Relaxed structures: In0.3125Ga0.6875As/In0.5625Al0.4375As on In0.3125Ga0.6875As(001)

Each layer is strained to the substrate's lattice, and an alloy is one quasirandom cell.

Bulk In0.5625Al0.4375As, strained in its (001) plane (7 Al, 16 As and 9 In atoms), relaxed in r2SCAN+rVV10:
32
Lattice="8.184 0 0 0 8.184 0 0 0 12.015" pbc="T T T"
Al 4.127 4.125 0.8
In 8.149 4.125 0.808
In 4.128 8.147 0.803
In 8.146 8.142 0.809
As 2.145 4.206 2.231
As 6.038 4.093 2.344
As 2.045 8.078 2.37
As 6.135 0.001 2.482
In 2.06 2.097 3.781
Al 6.123 2.093 3.785
Al 2.06 6.09 3.776
Al 6.123 6.093 3.78
As 8.183 6.024 5.144
As 4.092 6.036 5.167
As 4.202 2.144 5.28
As 8.074 2.151 5.256
Al 4.123 4.126 6.704
Al 8.152 4.124 6.701
In 4.127 8.148 6.702
In 8.144 8.147 6.701
As 2.048 4.097 8.028
As 6.136 4.208 8.144
As 2.053 0.005 8.234
As 6.125 8.081 8.35
In 2.072 2.111 9.735
In 6.117 2.106 9.735
In 2.07 6.081 9.737
Al 6.12 6.086 9.735
As 8.078 6.123 11.173
As 0.003 2.05 11.291
As 4.205 6.023 11.267
As 4.094 2.153 11.383

A superlattice of the two layers (11 Al, 48 As, 15 Ga and 22 In atoms), relaxed in r2SCAN:
96
Lattice="8.184 0 0 0 8.184 0 0 0 35.3977" pbc="T T T"
In 0.018 4.129 0.741
In 0.02 8.142 0.691
In 4.075 8.153 0.739
Ga 4.081 4.134 0.754
As 6.051 4.201 2.199
As 2.136 4.093 2.283
As 6.154 8.079 2.267
As 2.035 0.005 2.352
Ga 2.063 2.061 3.716
In 6.129 2.064 3.686
Ga 2.06 6.128 3.7
Ga 6.126 6.126 3.687
As 4.109 6.14 5.089
As 8.169 6.123 5.07
As 4.01 2.044 5.194
As 0.087 2.055 5.174
Ga 4.094 4.124 6.505
Ga 8.183 4.121 6.504
Ga 8.183 8.15 6.509
Ga 4.093 8.151 6.512
As 2.046 4.19 7.845
As 6.123 0.001 7.925
As 6.138 4.091 7.902
As 2.057 8.083 7.869
In 2.063 2.058 9.329
Ga 6.121 2.062 9.327
Ga 2.059 6.121 9.308
Ga 6.125 6.123 9.312
As 0.013 6.143 10.649
As 4.078 6.052 10.719
As 8.087 2.034 10.765
As 4.187 2.142 10.838
In 0.01 4.127 12.285
Ga 4.094 4.135 12.267
In 0.01 8.141 12.317
In 4.089 8.151 12.274
As 6.041 4.201 13.738
As 2.15 4.092 13.799
As 2.076 0.005 13.921
As 6.118 8.078 13.862
Ga 2.091 6.108 15.246
Ga 2.098 2.079 15.261
In 6.101 2.083 15.256
Ga 6.097 6.103 15.253
As 8.177 6.118 16.555
As 0.102 2.052 16.664
As 4.103 6.044 16.694
As 4.001 2.135 16.803
Al 4.088 4.122 18.219
In 8.181 4.122 18.21
In 8.182 8.141 18.21
In 4.093 8.148 18.255
As 6.041 4.091 19.714
As 2.139 4.208 19.677
As 2.032 8.08 19.829
As 6.15 0.003 19.866
In 2.055 2.1 21.213
Al 6.125 2.095 21.172
Al 2.056 6.09 21.208
Al 6.125 6.09 21.163
As 8.169 6.019 22.547
As 4.104 6.033 22.566
As 4.214 2.145 22.68
As 8.061 2.153 22.661
Al 4.128 4.125 24.1
Al 8.145 4.123 24.098
In 4.132 8.147 24.096
In 8.137 8.145 24.095
As 2.046 4.098 25.413
As 6.137 4.209 25.536
As 2.051 0.004 25.622
As 6.124 8.081 25.746
In 2.067 2.113 27.12
In 6.121 2.109 27.118
In 2.066 6.08 27.123
Al 6.124 6.084 27.12
As 4.208 6.013 28.637
As 8.074 6.118 28.564
As 8.183 2.051 28.681
As 4.097 2.162 28.754
Al 4.133 4.124 30.193
In 8.14 4.123 30.218
In 4.132 8.146 30.159
In 8.134 8.14 30.211
As 2.152 4.207 31.612
As 2.067 8.078 31.724
As 6.027 4.095 31.762
As 6.102 0.002 31.871
In 2.085 2.088 33.138
Al 2.084 6.102 33.134
Al 6.092 2.083 33.191
Al 6.095 6.106 33.186
As 0.023 6.112 34.45
As 8.097 2.064 34.569
As 4.063 6.043 34.596
As 4.173 2.15 34.712
